Relaxed structures from a DFT study of perovskite SrTiO3; (110) film at -3% biaxial strain

They can include metastable forms, forms that only their symmetry keeps from distorting, and reference structures, such as a clean host or a free molecule. Many lattices were held, and may come from another functional. Learned potentials proposed many of the starting structures, and made any amorphous part.

A crystal, started in the perovskite structure (SrTiO3), relaxed in PBEsol while clamped as a (110) film:
{"group": "Imm2", "cell": {"a": 5.34, "b": 7.552, "c": 5.622}, "sites": [["O", "2a", 0, 0, 0.4415], ["O", "2b", 0, 0.5, 0.5365], ["O", "8e", 0.2497, 0.2264, 0.7383], ["Sr", "2a", 0, 0, 0.9859], ["Sr", "2b", 0, 0.5, 0.9812], ["Ti", "4d", 0, 0.2509, 0.4783]]}

A crystal, started in the perovskite structure (SrTiO3), relaxed in r2SCAN+rVV10 while clamped as a (110) film:
{"group": "Cm", "cell": {"a": 7.759, "b": 7.561, "c": 5.346, "beta": 133.54}, "sites": [["O", "2a", 0.0372, 0.5, 0.5304], ["O", "2a", 0.4511, 0.5, 0.4449], ["O", "4b", 0.2437, 0.2289, 0.9872], ["O", "4b", 0.2438, 0.2286, 0.4874], ["Sr", "2a", 0.488, 0.5, 0.9816], ["Sr", "2a", 0.4934, 0, 0.9869], ["Ti", "4b", 0.4876, 0.2495, 0.4812]]}

A crystal, started in the perovskite structure (SrTiO3), relaxed in LDA while clamped as a (110) film:
{"group": "Imma", "cell": {"a": 5.286, "b": 7.476, "c": 5.575}, "sites": [["O", "4e", 0, 0.25, 0.051], ["O", "8g", 0.25, 0.0254, 0.75], ["Sr", "4e", 0, 0.25, 0.4976], ["Ti", "4a", 0, 0, 0]]}
